Relaxed structures: Fm-3m CaF2(110) on P-4m2 Si3Ge(112) [diamond structure (110)]

2 cells of CaF2(110) on 1 of Si3Ge(112), with [001] along [1-10]; the film is strained by +1.0% and +0.8% in the plane and −0.8% along its normal. The learned potential PET-MAD placed the film on the substrate, for up to three pairs of terminations. DFT then relaxed up to 6 Å on each side of the interface, with the rest of the substrate held and the rest of the film rigid, and the same atoms of each slab alone.

The strained slab of Fm-3m CaF2(110) alone (20 Ca and 40 F atoms), relaxed in r2SCAN+rVV10:
60
Lattice="5.4703 0 0 0 7.7543 0 0 0 30.24" pbc="T T F"
F 1.025 1.893 6.563
F 3.607 1.893 6.563
F 1.025 5.77 6.563
F 3.607 5.77 6.563
Ca 2.316 3.831 6.727
Ca 2.316 7.709 6.727
Ca 5.051 1.893 8.389
Ca 5.051 5.77 8.389
F 0.935 3.832 8.49
F 3.698 3.832 8.49
F 0.935 7.709 8.49
F 3.698 7.709 8.49
F 0.954 1.894 10.359
F 3.678 1.894 10.359
Ca 2.316 3.833 10.393
F 0.954 5.771 10.359
F 3.678 5.771 10.359
Ca 2.316 7.71 10.393
Ca 5.051 1.895 12.266
F 0.941 3.834 12.266
F 3.69 3.833 12.266
Ca 5.051 5.772 12.266
F 0.941 7.711 12.266
F 3.69 7.71 12.266
F 0.955 1.894 14.169
F 3.676 1.895 14.168
Ca 2.316 3.834 14.169
F 0.955 5.771 14.169
F 3.676 5.772 14.168
Ca 2.316 7.711 14.169
Ca 5.051 1.895 16.071
F 0.941 3.834 16.071
F 3.69 3.833 16.071
Ca 5.051 5.772 16.071
F 0.941 7.711 16.071
F 3.69 7.71 16.071
F 0.955 1.894 17.974
F 3.676 1.895 17.974
Ca 2.316 3.834 17.974
F 0.955 5.771 17.974
F 3.676 5.772 17.974
Ca 2.316 7.711 17.974
Ca 5.051 1.895 19.849
Ca 5.051 5.772 19.849
F 0.945 3.832 19.887
F 3.69 3.832 19.887
F 0.945 7.709 19.887
F 3.69 7.709 19.887
F 0.961 1.892 21.753
F 3.665 1.892 21.754
F 0.961 5.769 21.753
F 3.665 5.769 21.754
Ca 2.315 3.831 21.86
Ca 2.315 7.708 21.86
Ca 5.05 1.891 23.509
Ca 5.05 5.768 23.509
F 0.866 3.831 23.692
F 3.765 3.829 23.695
F 0.866 7.708 23.692
F 3.765 7.706 23.695
